Relaxed structures: Im-3m W(110) on Pm-3m PrHg(110)

6 cells of W(110) on 2 of PrHg(110), with [1-1-1] along [1-10]; the film is strained by −1.1% and −1.1% in the plane and +1.0% along its normal. The learned potential PET-MAD placed the film on the substrate, for up to three pairs of terminations. DFT then relaxed up to 6 Å on each side of the interface, with the rest of the substrate held and the rest of the film rigid, and the same atoms of each slab alone.

The interface (Hg10Pr10W36), relaxed in r2SCAN+rVV10:
56
Lattice="0 5.4096 0 -7.6502 0 0 0 0 38.4" pbc="T T F"
Pr -3.828 5.393 6.707
Pr -0.003 5.393 6.707
Hg -5.741 2.689 6.897
Hg -1.915 2.689 6.897
Hg -5.73 0.001 9.382
Hg -1.905 0.001 9.382
Pr -7.648 2.701 9.622
Pr -3.823 2.701 9.622
Pr -3.825 0 12.338
Pr 0 0 12.338
Hg -5.738 2.705 12.338
Hg -1.913 2.705 12.338
Hg -5.719 5.375 14.923
Hg -1.917 5.402 14.96
Pr -0.006 2.67 15.149
Pr -3.828 2.683 15.155
Pr -7.581 5.254 17.724
Hg -1.831 2.453 17.843
Pr -3.805 5.244 17.778
Hg -5.764 2.607 17.87
W -5.18 1.461 20.433
W -0.071 2.403 20.366
W -2.618 3.364 20.434
W -5.205 4.182 20.431
W -2.583 0.655 20.451
W -0.08 5.105 20.575
W -6.442 0.618 22.686
W -1.356 1.513 22.678
W -3.898 2.41 22.675
W -6.44 3.302 22.679
W -1.351 4.199 22.687
W -3.899 5.112 22.682
W -2.623 0.603 24.939
W -5.17 1.507 24.941
W -0.071 2.409 24.945
W -2.625 3.306 24.942
W -5.172 4.213 24.937
W -0.072 5.113 24.946
W -6.447 0.604 27.195
W -1.347 1.506 27.195
W -3.897 2.407 27.195
W -6.447 3.309 27.195
W -1.347 4.21 27.195
W -3.897 5.112 27.195
W -2.618 0.605 29.44
W -5.168 1.507 29.44
W -0.068 2.409 29.44
W -2.618 3.31 29.44
W -5.168 4.212 29.44
W -0.068 5.113 29.44
W -6.441 0.605 31.614
W -1.34 1.507 31.614
W -3.89 2.409 31.614
W -6.441 3.31 31.614
W -1.34 4.212 31.614
W -3.89 5.113 31.614

The strained slab of Im-3m W(110) alone (W36), relaxed in r2SCAN+rVV10:
36
Lattice="0 5.4096 0 -7.6502 0 0 0 0 25.6" pbc="T T F"
W -2.611 0.583 7.212
W -5.161 1.485 7.212
W -0.061 2.386 7.212
W -2.611 3.288 7.212
W -5.161 4.189 7.212
W -0.06 5.091 7.212
W -6.436 0.582 9.403
W -1.336 1.484 9.403
W -3.886 2.385 9.403
W -6.437 3.287 9.403
W -1.336 4.188 9.403
W -3.886 5.09 9.403
W -2.612 0.582 11.675
W -5.162 1.484 11.675
W -0.062 2.385 11.675
W -2.612 3.287 11.675
W -5.162 4.189 11.675
W -0.062 5.09 11.675
W -6.438 0.582 13.929
W -1.337 1.484 13.929
W -3.888 2.385 13.929
W -6.438 3.287 13.929
W -1.337 4.189 13.929
W -3.888 5.09 13.929
W -2.609 0.583 16.174
W -5.159 1.485 16.174
W -0.059 2.387 16.174
W -2.609 3.288 16.174
W -5.159 4.19 16.174
W -0.059 5.091 16.174
W -6.431 0.583 18.349
W -1.331 1.485 18.349
W -3.881 2.387 18.349
W -6.431 3.288 18.349
W -1.331 4.19 18.349
W -3.881 5.091 18.349
